Relaxed structures from a DFT study of the intrinsic stacking fault on (111) in a random zinc-blende In0.5Al0.5P alloy

They can include metastable forms and reference structures, such as a clean host or a free molecule. Learned potentials proposed many of the starting structures, and made any amorphous part.

The alloy (36 Al, 36 In and 72 P atoms), relaxed in r2SCAN:
144
Lattice="12.0593 -6.9624 0 0 13.9249 0 2.0099 1.1604 19.7155" pbc="T T T"
Al 4.092 -2.304 0.386
In 7.967 -2.318 0.355
Al 2.104 1.174 0.386
Al 6.018 1.162 0.41
In 0.04 4.614 0.388
Al 7.968 4.634 0.431
In 12.059 4.639 0.391
Al 6.008 8.077 0.397
In 10.027 8.115 0.355
In 9.971 1.22 0.468
Al 4.047 4.635 0.466
In 2.061 8.1 0.453
P 6.176 1.102 2.799
P 2.021 1.178 2.751
P 7.911 4.557 2.824
P 6.043 7.997 2.764
P 4.201 11.635 2.772
P 8.093 -2.209 2.91
P 12.046 -2.169 2.93
P 12.042 4.471 2.917
P 3.973 4.801 2.869
P 10.053 8.106 2.87
P 10.034 1.196 3.03
P 1.887 8.083 2.984
Al 6.106 -1.134 3.633
In 4.094 2.349 3.611
In 2.05 12.719 3.649
In 12.058 -4.579 3.737
Al 10.056 -1.1 3.7
Al 8.035 2.326 3.675
In 9.995 5.732 3.746
Al 1.967 5.846 3.739
Al 6.025 5.793 3.661
In 4.038 9.244 3.685
In 8.009 9.293 3.723
Al 12.037 2.277 3.781
P 6.045 -1.18 6.011
P 10.114 -1.191 6.073
P 3.994 2.329 6.141
P 8.059 2.475 6.059
P 1.875 5.872 6.138
P 6.168 5.874 6.09
P 12.187 2.393 6.175
P 4.067 9.11 6.226
P 1.904 12.685 6.197
P 11.882 -4.569 6.283
P 10.059 5.813 6.298
P 8.018 9.142 6.262
In 4.029 4.731 6.916
In 8.066 -2.361 7.024
Al 12.012 -2.282 6.959
In 1.924 1.162 7.001
In 6.072 1.168 6.993
In 10.076 1.189 6.977
Al 12.018 4.631 6.993
Al 8.068 4.675 6.961
Al 2.032 8.128 6.968
Al 6.054 8.083 7.027
In 4.033 11.538 6.998
Al 9.993 8.094 7.053
P 11.913 -2.219 9.341
P 8.123 4.522 9.36
P 4.032 4.683 9.445
P 11.937 4.687 9.377
P 9.892 8.06 9.447
P 2.149 8.238 9.361
P 6.053 8.254 9.433
P 6.149 1.056 9.55
P 9.955 1.077 9.535
P 1.969 1.167 9.518
P 4.175 11.568 9.535
P 8.069 -2.348 9.587
Al 9.985 5.785 10.188
In 11.949 -4.588 10.311
Al 6.11 -1.21 10.308
Al 10.011 -1.171 10.294
In 4.059 2.317 10.304
Al 8.054 2.289 10.259
In 12.064 2.308 10.276
In 6.121 5.838 10.25
In 1.95 5.859 10.269
Al 4.083 9.317 10.281
Al 8.027 9.291 10.295
In 2.015 12.693 10.28
P 8.031 2.302 12.631
P 9.942 5.851 12.574
P 6.059 -1.291 12.666
P 10.157 -1.226 12.682
P 8.071 9.297 12.712
P 4.041 9.39 12.702
P 12.192 2.223 12.822
P 3.864 2.404 12.823
P 1.899 5.778 12.813
P 6.137 5.88 12.774
P 1.979 12.623 12.802
P 12.02 -4.505 12.868
In 10.085 3.487 13.54
Al 8.073 7.013 13.476
In 12.008 6.969 13.546
Al 6.076 10.409 13.487
Al 10.016 -3.443 13.566
In 8.076 -0.053 13.577
In 4.041 -0.026 13.56
Al 12.026 -0.039 13.572
In 6.015 3.49 13.622
Al 1.942 3.55 13.621
In 4.006 6.986 13.56
Al 2.038 10.403 13.577
P 8.076 6.908 15.838
P 6.169 10.487 15.873
P 10.023 -3.353 15.967
P 11.882 -0.052 15.954
P 1.979 3.64 16.009
P 1.939 10.503 15.957
P 4.179 0.08 16.079
P 10.127 3.399 16.089
P 4.01 6.838 16.093
P 12.07 6.85 16.077
P 8.027 0.013 16.151
P 5.934 3.397 16.161
Al 8.047 -2.298 16.826
Al 12.013 -2.282 16.754
Al 10.013 1.143 16.835
In 2.05 1.215 16.823
Al 12.036 4.608 16.842
In 1.917 8.099 16.783
In 6.076 8.115 16.809
In 10.033 8.154 16.827
In 4.081 11.598 16.818
Al 6.082 1.161 16.947
Al 4.009 4.605 16.894
In 8.038 4.607 16.919
P 12.035 -2.3 19.124
P 9.922 1.234 19.208
P 11.925 4.743 19.223
P 7.923 11.482 19.229
P 2.154 1.25 19.348
P 4.169 4.589 19.292
P 1.974 8.166 19.297
P 6.076 1.152 19.35
P 6.139 8.02 19.357
P 9.923 8.047 19.366
P 4.162 11.652 19.354
P 8.015 4.628 19.478

The alloy (36 Al, 36 In and 72 P atoms), relaxed in r2SCAN:
144
Lattice="12.0593 -6.9624 0 0 13.9249 0 -2.0099 1.1604 19.7117" pbc="T T T"
In 7.967 -2.316 0.349
Al 4.101 -2.309 0.376
Al 2.116 1.176 0.363
Al 6.016 1.162 0.424
In 0.036 4.633 0.433
Al 4.044 4.628 0.438
Al 7.956 4.621 0.44
In 2.068 8.096 0.443
Al 6.004 8.072 0.407
In 10.016 8.118 0.385
In 0.005 11.595 0.409
In 9.96 1.217 0.453
P 2.06 1.181 2.718
P 4.223 -2.298 2.756
P 6.175 1.107 2.824
P 7.887 4.534 2.833
P 3.975 4.793 2.827
P 6.031 7.989 2.78
P 8.095 -2.196 2.898
P 10.033 8.113 2.906
P 0.001 11.421 2.942
P 10.022 1.191 3.005
P -0.011 4.821 2.994
P 1.899 8.072 2.97
In 2.086 -1.196 3.613
Al 6.109 -1.133 3.64
In 4.099 2.371 3.635
In 7.975 -4.603 3.735
Al 10.026 -1.078 3.747
Al 8.044 2.312 3.716
In 0.037 2.369 3.676
In 9.979 5.707 3.711
Al 5.996 5.777 3.663
In 4.027 9.251 3.699
Al 2.021 5.848 3.753
Al -0.027 9.196 3.75
P 6.093 -1.181 6.027
P 9.905 -1.081 6.144
P 8.157 2.404 6.125
P 6.044 5.821 6.101
P 0.034 9.097 6.133
P 2.043 12.743 6.146
P -0.016 2.323 6.197
P 4.062 2.469 6.174
P 9.922 5.716 6.245
P 2.155 5.864 6.156
P 4.012 9.151 6.245
P 7.84 9.365 6.279
Al 7.975 -2.271 6.946
Al 10.064 1.182 6.944
In -0.004 4.735 6.94
In 6.089 1.175 6.993
Al 7.958 4.637 6.959
Al 4.091 4.697 6.957
Al 2.029 8.1 7.002
Al 5.97 8.069 7.015
In 9.944 8.133 7
In -0.002 11.505 6.995
In 2.058 1.176 7.063
In 4.085 11.556 7.052
P 7.889 -2.22 9.332
P 10.185 1.285 9.341
P 4.12 4.539 9.358
P 7.89 4.687 9.351
P 5.868 8.045 9.418
P 2.025 8.271 9.412
P 5.946 1.068 9.546
P 0.008 4.69 9.466
P 10 8.132 9.519
P 0.144 11.562 9.534
P 2.127 1.065 9.606
P 4.061 11.574 9.607
Al 5.966 5.79 10.202
In 2.106 5.854 10.234
Al 6 -1.175 10.311
In 9.979 -1.093 10.263
In 0.024 2.322 10.32
Al 4.047 2.299 10.261
In 8.045 2.315 10.274
In 10.036 5.726 10.26
Al 0.056 9.319 10.282
Al 4.009 9.283 10.286
In 7.916 9.333 10.299
Al 2.086 12.708 10.309
P 4.018 2.31 12.633
P 5.927 5.854 12.583
P 6.139 -1.229 12.694
P 4.053 9.292 12.706
P 0.02 9.388 12.701
P 2.034 12.63 12.667
P 9.933 -1.182 12.81
P 8.176 2.224 12.819
P -0.163 2.405 12.836
P 10.012 5.658 12.788
P 2.12 5.884 12.762
P 7.996 -4.505 12.859
In 6.073 3.489 13.543
Al 4.055 7.012 13.477
Al 2.057 10.404 13.482
Al 5.996 -3.448 13.57
Al 9.973 -3.41 13.621
In 4.053 -0.052 13.568
Al 8.007 -0.038 13.578
Al 10.078 3.442 13.576
In 1.994 3.495 13.615
In -0.014 6.983 13.552
In 7.993 6.973 13.55
In 0.013 13.895 13.558
P 4.063 6.905 15.837
P 2.153 10.486 15.867
P 6.011 -3.357 15.973
P 10.015 -3.324 16.01
P 7.865 -0.052 15.96
P 9.981 3.54 15.958
P 4.01 0.01 16.141
P 0.158 0.081 16.079
P 6.116 3.4 16.09
P -0.007 6.839 16.084
P 8.055 6.852 16.082
P 1.912 3.399 16.156
In 10.09 -5.746 16.838
Al 4.032 -2.302 16.821
Al 7.997 -2.282 16.766
Al 5.991 1.143 16.83
In 9.962 1.134 16.781
Al 8.022 4.611 16.847
In 2.061 8.114 16.798
In 6.015 8.151 16.837
In 0.065 11.598 16.815
Al 2.068 1.16 16.935
Al -0.017 4.609 16.888
In 4.021 4.601 16.909
P 8.024 -2.298 19.141
P 5.892 1.234 19.2
P 7.906 4.748 19.229
P 3.908 11.474 19.222
P 2.064 1.148 19.337
P 10.012 1.206 19.295
P 0.131 4.596 19.286
P 2.121 8.017 19.342
P -1.873 1.25 19.367
P 5.9 8.04 19.379
P 0.144 11.651 19.35
P 3.991 4.619 19.464

The alloy (36 Al, 36 In and 72 P atoms), relaxed in r2SCAN:
144
Lattice="12.0593 -6.9624 0 0 13.9249 0 0 -2.3208 19.7113" pbc="T T T"
In 10.034 -5.814 0.348
Al 4.103 -2.299 0.378
In 7.968 -2.308 0.375
Al 2.115 1.186 0.398
Al 6.012 1.166 0.411
In 0.03 4.617 0.396
Al 4.044 4.619 0.428
Al 7.966 4.618 0.435
Al 6.009 8.065 0.408
In 0 11.599 0.42
In 9.954 1.21 0.454
In 2.059 8.087 0.472
P 4.224 -2.272 2.755
P 6.165 1.117 2.803
P 2.051 1.206 2.768
P 7.899 4.529 2.83
P 3.97 4.772 2.814
P 6.04 7.976 2.78
P 10.065 -5.817 2.858
P 8.096 -2.182 2.936
P 12.038 -2.163 2.941
P 10.004 1.183 3.005
P 12.039 4.474 2.954
P 1.883 8.059 3.01
In 2.074 -1.19 3.616
Al 5.992 5.746 3.639
In 4.034 9.265 3.649
In 8.015 -4.621 3.679
Al 6.106 -1.101 3.658
Al 11.997 2.245 3.749
Al 8.024 2.305 3.716
In 0.008 2.388 3.736
In 4.116 2.37 3.689
In 9.96 5.737 3.739
Al 1.999 5.796 3.72
Al 10.067 -1.085 3.755
P 6.059 -1.003 6.049
P 1.993 -1.145 6.149
P 11.938 2.238 6.125
P 8.043 2.344 6.134
P 2.052 5.61 6.106
P 6.009 5.663 6.061
P 8.097 -4.665 6.202
P 10.179 -1.082 6.158
P 4.047 9.271 6.173
P 11.926 -4.568 6.28
P 4.165 2.39 6.252
P 9.852 5.876 6.283
Al 9.989 1.17 6.937
Al 9.995 -5.776 7.011
In 4.073 -2.279 7.035
In 8.07 -2.265 7.004
In 2.018 1.234 6.99
Al 6.102 1.194 6.959
Al 4.059 4.647 6.984
Al 7.949 4.606 6.98
In 11.967 4.636 6.967
Al 0.033 4.672 6.979
In 1.989 8.027 6.967
In 6.064 8.023 7.048
P 9.915 1.22 9.332
P 9.907 -5.715 9.382
P 6.138 1.039 9.357
P 7.857 4.573 9.393
P 0.147 4.774 9.368
P 4.045 4.804 9.4
P 2.029 1.195 9.506
P 12.016 4.644 9.492
P 2.147 8.084 9.512
P 4.145 -2.412 9.583
P 7.953 -2.398 9.557
P 6.061 8.077 9.604
Al 7.98 2.314 10.179
In 4.133 2.38 10.222
Al 8.001 -4.656 10.303
In 12 -4.573 10.28
In 2.038 -1.178 10.328
Al 6.055 -1.185 10.28
In 10.058 -1.15 10.271
In 12.052 2.249 10.262
Al 2.077 5.849 10.285
Al 6.016 5.802 10.303
In 9.924 5.826 10.297
Al 4.092 9.226 10.289
P 6.024 -1.173 12.646
P 7.939 2.375 12.567
P 8.144 -4.707 12.69
P 6.063 5.81 12.716
P 2.038 5.911 12.704
P 4.044 9.149 12.653
P 11.947 -4.662 12.823
P 10.187 -1.253 12.817
P 1.845 -1.088 12.842
P 12.023 2.177 12.788
P 4.134 2.406 12.753
P 10.006 5.929 12.857
In 8.083 0.012 13.538
Al 6.068 3.529 13.476
Al 4.069 6.929 13.489
Al 11.981 -6.896 13.619
In 6.058 -3.537 13.574
Al 10.014 -3.516 13.572
In 3.999 0.018 13.609
In 2.003 3.505 13.555
In 10.002 3.486 13.554
Al 0.032 6.923 13.575
Al 8.008 6.997 13.565
In 2.027 10.404 13.563
P 6.071 3.428 15.836
P 4.162 7.011 15.877
P 12.022 -6.805 16.007
P 9.873 -3.528 15.955
P 11.994 0.062 15.957
P 8.017 7.088 15.967
P 6.015 -3.47 16.147
P 3.921 -0.079 16.15
P 8.125 -0.079 16.085
P 2.004 3.36 16.086
P 10.068 3.371 16.084
P 2.172 10.517 16.082
Al 10 -5.76 16.756
Al 7.999 -2.337 16.826
In 11.971 -2.344 16.78
Al 10.033 1.128 16.845
In 4.07 4.636 16.805
In 8.026 4.67 16.832
In 2.074 8.113 16.835
Al 6.044 8.145 16.831
In 0.049 11.66 16.832
Al 4.072 -2.315 16.938
Al 1.993 1.125 16.881
In 6.032 1.122 16.902
P 10.018 -5.781 19.127
P 7.898 -2.25 19.197
P 9.921 1.259 19.227
P 5.923 7.995 19.236
P 4.065 -2.326 19.341
P 12.021 -2.278 19.294
P 2.144 1.107 19.276
P 0.158 -2.236 19.36
P 4.127 4.536 19.353
P 7.916 4.555 19.372
P 2.153 8.164 19.374
P 6.008 1.14 19.455

The alloy (36 Al, 36 In and 72 P atoms), relaxed in r2SCAN:
144
Lattice="12.0593 -6.9624 0 0 13.9249 0 -2.0099 1.1604 19.7154" pbc="T T T"
Al 4.097 -2.306 0.349
In 7.976 -2.321 0.371
Al 2.118 1.18 0.375
Al 6.017 1.161 0.404
In 0.045 4.626 0.4
Al 7.957 4.625 0.436
In 2.054 8.104 0.449
Al 6.012 8.073 0.415
In 10.029 8.108 0.364
In 0.001 11.598 0.408
In 9.95 1.211 0.479
Al 4.041 4.634 0.453
P 4.208 -2.289 2.722
P 2.059 1.189 2.737
P 6.173 1.102 2.795
P 7.883 4.548 2.829
P 3.963 4.799 2.85
P 6.044 7.996 2.79
P 8.105 -2.208 2.932
P 0.004 4.808 2.95
P 10.059 8.095 2.88
P -0.016 11.436 2.94
P 9.995 1.179 3.038
P 1.87 8.092 2.979
In 2.078 -1.197 3.608
Al 6.097 -1.137 3.605
In 4.117 2.365 3.632
In 4.021 9.263 3.649
In 8.019 -4.63 3.732
Al 10.073 -1.107 3.745
Al 8.011 2.328 3.706
In 0.029 2.379 3.687
In 9.97 5.713 3.738
Al 5.991 5.779 3.666
Al 1.995 5.863 3.746
Al -0.067 9.22 3.751
P 6.041 -1.186 5.967
P 10.171 -1.226 6.133
P 7.993 2.457 6.107
P 6.013 5.828 6.099
P 2.027 5.974 6.145
P -0.152 9.218 6.126
P 2.032 12.743 6.137
P -0.051 2.37 6.213
P 4.159 2.415 6.168
P 4.035 9.178 6.173
P 9.904 5.704 6.282
P 8.155 9.183 6.27
Al 10.063 -3.484 6.949
In 8.061 0.019 6.896
Al 4.061 6.965 6.948
In 6.06 -3.499 7.015
In 4.075 0.021 7.029
Al 10.001 3.427 6.953
In 2.05 3.564 6.982
Al 6.054 3.577 6.97
Al 7.98 6.911 6.998
Al -0.003 6.986 6.958
In 1.958 10.364 7.028
In -0.042 13.89 7.008
P 10.033 -3.488 9.313
P 10.147 3.342 9.331
P 7.864 -0.073 9.434
P 5.933 3.559 9.387
P 7.931 6.891 9.388
P 0.01 7.09 9.364
P 4.151 7.092 9.35
P 2.139 3.45 9.51
P 0.136 13.823 9.538
P 5.881 -3.382 9.551
P 4.024 0.003 9.59
P 2.024 10.42 9.587
In 10.041 5.713 10.232
Al 5.977 5.816 10.201
In 2.087 5.878 10.231
Al 5.968 -1.155 10.335
In 10.018 -1.132 10.259
In 0.009 2.32 10.279
Al 4.062 2.311 10.257
In 8.01 2.315 10.262
Al 0.028 9.302 10.282
Al 4.014 9.298 10.303
In 7.977 9.296 10.299
Al 2.079 12.708 10.304
P 4.024 2.294 12.637
P 5.917 5.859 12.591
P 6.132 -1.223 12.716
P 4.055 9.295 12.723
P 0.004 9.402 12.706
P 2.046 12.632 12.672
P 9.95 -1.191 12.811
P 8.157 2.229 12.813
P -0.166 2.406 12.804
P 10.008 5.663 12.769
P 2.101 5.906 12.764
P 8.026 -4.523 12.864
Al 4.045 7.016 13.484
Al 2.053 10.407 13.486
In 0.014 13.897 13.538
Al 6.013 -3.456 13.559
Al 9.988 -3.414 13.63
In 4.053 -0.053 13.602
Al 8.013 -0.038 13.566
Al 10.06 3.45 13.568
In 1.994 3.501 13.585
In 6.063 3.494 13.556
In -0.024 7.001 13.577
In 7.991 6.96 13.565
P 4.054 6.91 15.845
P 2.15 10.489 15.874
P 6.016 -3.359 15.964
P 10.02 -3.323 16.015
P 7.868 -0.052 15.952
P 9.97 3.546 15.951
P 0.156 0.082 16.061
P 1.909 3.402 16.133
P 6.107 3.399 16.102
P 8.054 6.848 16.094
P -0.011 6.85 16.105
P 4.008 0.009 16.165
In 10.095 -5.747 16.833
Al 4.037 -2.307 16.825
Al 7.998 -2.281 16.763
Al 5.996 1.138 16.835
In 9.952 1.145 16.789
In 2.059 8.122 16.818
In 6.013 8.152 16.835
In 0.057 11.601 16.806
Al 2.059 1.167 16.929
Al -0.01 4.61 16.886
In 4.01 4.604 16.912
Al 8.016 4.607 16.858
P 8.024 -2.303 19.137
P 5.897 1.224 19.206
P 7.903 4.738 19.241
P 3.918 11.473 19.229
P 2.059 1.154 19.328
P 10.003 1.211 19.301
P 0.145 4.593 19.282
P 0.137 11.653 19.341
P -1.858 1.247 19.359
P 2.119 8.026 19.366
P 5.903 8.041 19.375
P 3.988 4.624 19.469

The alloy (36 Al, 36 In and 72 P atoms), relaxed in r2SCAN:
144
Lattice="12.0593 -6.9624 0 0 13.9249 0 0 -2.3208 19.7134" pbc="T T T"
In 10.033 -5.816 0.362
Al 4.098 -2.307 0.368
In 7.975 -2.318 0.361
Al 2.119 1.185 0.381
Al 6.009 1.163 0.412
In 0.038 4.629 0.394
Al 4.042 4.634 0.443
Al 7.953 4.629 0.433
In 12.056 4.633 0.419
Al 6.01 8.074 0.408
In 9.951 1.209 0.476
In 2.049 8.11 0.46
P 4.212 -2.297 2.745
P 2.061 1.196 2.746
P 6.16 1.099 2.806
P 7.875 4.543 2.823
P 3.97 4.797 2.836
P 6.047 7.993 2.779
P 10.069 -5.833 2.877
P 8.107 -2.211 2.917
P -0.001 4.815 2.942
P 9.997 1.17 3.036
P 12.036 4.466 2.954
P 1.868 8.103 2.993
In 2.071 -1.197 3.602
Al 6.109 -1.144 3.618
In 8.024 -4.632 3.709
Al 10.065 -1.114 3.749
Al 8.012 2.318 3.69
In 0.029 2.393 3.69
In 4.112 2.378 3.66
In 9.955 5.709 3.731
Al 5.99 5.784 3.662
Al 2.002 5.862 3.715
In 4.034 9.248 3.671
Al 11.981 2.253 3.782
P 6.076 -1.199 5.984
P 2.014 -1.172 6.129
P 10.155 -1.238 6.141
P 7.992 2.447 6.079
P 6.01 5.842 6.097
P 2.04 5.969 6.098
P 8.159 -4.746 6.238
P 12.001 -4.565 6.217
P 11.884 2.243 6.17
P 4.15 2.448 6.205
P 4.061 9.152 6.202
P 9.871 5.704 6.273
In 8.074 0.038 6.947
Al 0.016 6.934 6.927
In 11.978 -6.981 6.954
In 6.088 -3.514 7.044
Al 10.039 -3.493 6.974
In 4.087 0.021 6.963
Al 9.96 3.438 6.974
In 2.028 3.599 7.02
Al 6.089 3.598 6.951
Al 4.045 6.928 6.983
Al 7.965 6.932 7.006
In 1.972 10.359 6.98
P 9.881 -3.543 9.35
P 0.115 6.834 9.312
P 9.95 3.391 9.369
P 6.171 3.63 9.352
P 4.047 6.938 9.417
P 7.88 7.045 9.406
P 12.042 -6.986 9.466
P 4.159 -0.041 9.498
P 7.935 0.066 9.512
P 2.14 10.342 9.515
P 6.027 -3.466 9.597
P 2.026 3.618 9.56
In 12.057 2.233 10.234
Al 7.994 2.349 10.214
Al 4.086 9.206 10.248
Al 7.986 -4.652 10.261
In 11.992 -4.603 10.304
In 2.048 -1.18 10.314
Al 6.056 -1.18 10.307
In 10.049 -1.176 10.262
In 4.133 2.381 10.255
Al 6.02 5.843 10.259
In 9.94 5.795 10.292
Al 2.066 5.867 10.286
P 7.93 2.388 12.601
P 4.055 9.14 12.628
P 8.151 -4.714 12.661
P 6.027 -1.193 12.675
P 6.058 5.828 12.689
P 2.029 5.949 12.71
P 11.949 -4.666 12.847
P 10.182 -1.26 12.814
P 1.854 -1.084 12.833
P 12.017 2.186 12.769
P 4.127 2.411 12.786
P 10.014 5.918 12.858
In 8.082 0.012 13.547
Al 6.059 3.55 13.483
Al 4.071 6.938 13.488
Al 8.012 6.994 13.547
In 2.034 10.401 13.538
Al 11.988 -6.903 13.624
In 6.067 -3.559 13.578
Al 10.01 -3.522 13.572
In 4.004 0.015 13.623
In 1.996 3.531 13.555
In 10.003 3.484 13.574
Al 0.017 6.937 13.572
P 6.066 3.439 15.844
P 4.164 7.01 15.874
P 12.026 -6.811 16.011
P 9.867 -3.533 15.955
P 11.983 0.067 15.954
P 8.02 7.089 15.954
P 6.017 -3.477 16.15
P 8.122 -0.08 16.095
P 2 3.37 16.09
P 10.069 3.368 16.101
P 2.173 10.518 16.061
P 3.92 -0.08 16.159
Al 10.004 -5.765 16.755
Al 7.998 -2.339 16.833
In 11.962 -2.339 16.778
In 4.065 4.642 16.817
In 8.027 4.677 16.832
In 2.07 8.117 16.814
Al 6.046 8.14 16.827
In 0.055 11.656 16.837
Al 4.072 -2.322 16.933
Al 1.993 1.132 16.883
In 6.027 1.128 16.906
Al 10.027 1.126 16.86
P 10.03 -5.785 19.128
P 7.9 -2.251 19.205
P 9.912 1.258 19.243
P 5.924 7.995 19.229
P 4.066 -2.331 19.335
P 12.014 -2.267 19.293
P 2.149 1.116 19.28
P 0.156 -2.237 19.364
P 4.121 4.549 19.364
P 7.914 4.564 19.372
P 2.146 8.176 19.35
P 5.998 1.143 19.463

The alloy (36 Al, 36 In and 72 P atoms), relaxed in r2SCAN:
144
Lattice="12.0593 -6.9624 0 0 13.9249 0 2.0099 1.1604 19.7156" pbc="T T T"
In 10.025 8.106 0.349
Al 4.095 -2.302 0.366
In 7.972 -2.322 0.351
Al 2.113 1.181 0.383
Al 6.015 1.16 0.412
In 0.041 4.622 0.398
Al 7.95 4.626 0.436
In 12.057 4.632 0.408
Al 6.01 8.072 0.412
In 9.951 1.208 0.469
Al 4.042 4.637 0.458
In 2.043 8.109 0.459
P 2.052 1.199 2.747
P 4.208 11.647 2.744
P 6.172 1.099 2.803
P 7.877 4.544 2.83
P 6.055 7.994 2.785
P 8.104 -2.209 2.905
P 12.063 -2.154 2.946
P 12.045 4.468 2.942
P 3.97 4.807 2.855
P 10.058 8.092 2.862
P 10.001 1.172 3.026
P 1.865 8.107 2.992
Al 6.114 -1.141 3.621
In 4.116 2.373 3.635
In 4.036 9.262 3.641
In 2.065 12.738 3.62
In 12.069 -4.58 3.694
Al 10.062 -1.117 3.726
Al 8.022 2.317 3.694
In 9.968 5.709 3.715
Al 5.997 5.787 3.686
Al 1.995 5.871 3.733
In 8.029 9.302 3.715
Al 11.977 2.259 3.778
P 6.084 -1.197 5.992
P 10.146 -1.245 6.108
P 8.01 2.438 6.086
P 6.024 5.845 6.134
P 2.017 5.985 6.123
P 11.971 -4.583 6.223
P 11.873 2.252 6.166
P 4.153 2.431 6.172
P 9.895 5.705 6.25
P 4.063 9.174 6.162
P 8.171 9.197 6.245
P 2.007 12.762 6.153
Al 12.021 -0.015 6.928
In 2.02 3.576 6.943
Al 6.089 3.565 6.933
Al 10.04 -3.467 7.008
In 4.094 0.017 6.975
In 8.09 0.026 6.963
Al 9.963 3.458 6.993
Al 8.017 6.948 6.998
In 11.975 6.941 7.022
Al 4.04 6.966 6.958
In 1.971 10.352 6.96
In 6.086 10.407 7.042
P 11.899 -0.084 9.314
P 6.169 3.453 9.323
P 9.904 -3.392 9.407
P 9.939 3.526 9.403
P 4.037 7.087 9.367
P 8.155 7.088 9.385
P 4.179 -0.099 9.512
P 8.04 0.002 9.539
P 2.004 3.467 9.455
P 2.11 10.315 9.488
P 11.967 6.885 9.557
P 6.056 10.437 9.595
Al 10 -1.167 10.248
Al 8.05 2.305 10.217
In 6.096 5.839 10.214
Al 9.98 5.793 10.225
In 11.964 -4.607 10.334
Al 6.112 -1.207 10.303
In 4.091 2.321 10.267
In 12.012 2.274 10.27
In 1.973 5.855 10.268
Al 4.074 9.292 10.31
Al 8.051 9.314 10.285
In 2.047 12.699 10.308
P 8.02 2.291 12.605
P 9.928 5.845 12.611
P 6.068 -1.291 12.669
P 10.157 -1.227 12.653
P 6.12 5.884 12.749
P 8.087 9.3 12.709
P 4.043 9.393 12.729
P 12.167 2.218 12.82
P 3.874 2.408 12.795
P 1.904 5.788 12.818
P 1.992 12.636 12.831
P 12.032 -4.513 12.89
In 10.063 3.476 13.55
Al 8.057 7.015 13.474
Al 6.086 10.409 13.488
Al 10.027 -3.439 13.562
In 8.084 -0.055 13.575
In 4.059 -0.013 13.566
Al 12.019 -0.042 13.565
In 6.018 3.496 13.607
Al 1.955 3.554 13.613
In 4.005 6.989 13.58
In 12.006 6.961 13.568
Al 2.025 10.402 13.572
P 8.062 6.913 15.838
P 11.88 -0.057 15.95
P 6.173 10.491 15.875
P 10.029 -3.35 15.965
P 1.987 3.639 16.004
P 1.929 10.502 15.956
P 8.03 0.012 16.147
P 4.184 0.085 16.082
P 5.933 3.401 16.147
P 10.122 3.398 16.096
P 4.012 6.845 16.108
P 12.07 6.85 16.098
Al 8.052 -2.299 16.828
Al 12.02 -2.284 16.755
Al 10.011 1.139 16.833
In 2.054 1.217 16.833
In 1.911 8.099 16.783
In 6.075 8.126 16.825
In 10.025 8.154 16.824
In 4.076 11.598 16.808
Al 6.087 1.167 16.94
Al 4.01 4.607 16.892
In 8.033 4.609 16.914
Al 12.032 4.606 16.855
P 12.043 -2.305 19.127
P 9.911 1.226 19.202
P 11.918 4.738 19.24
P 7.928 11.475 19.231
P 6.077 1.155 19.34
P 14.022 1.206 19.297
P 4.164 4.592 19.288
P 4.157 11.655 19.346
P 2.16 1.245 19.36
P 6.129 8.03 19.373
P 9.916 8.04 19.365
P 8.004 4.623 19.471
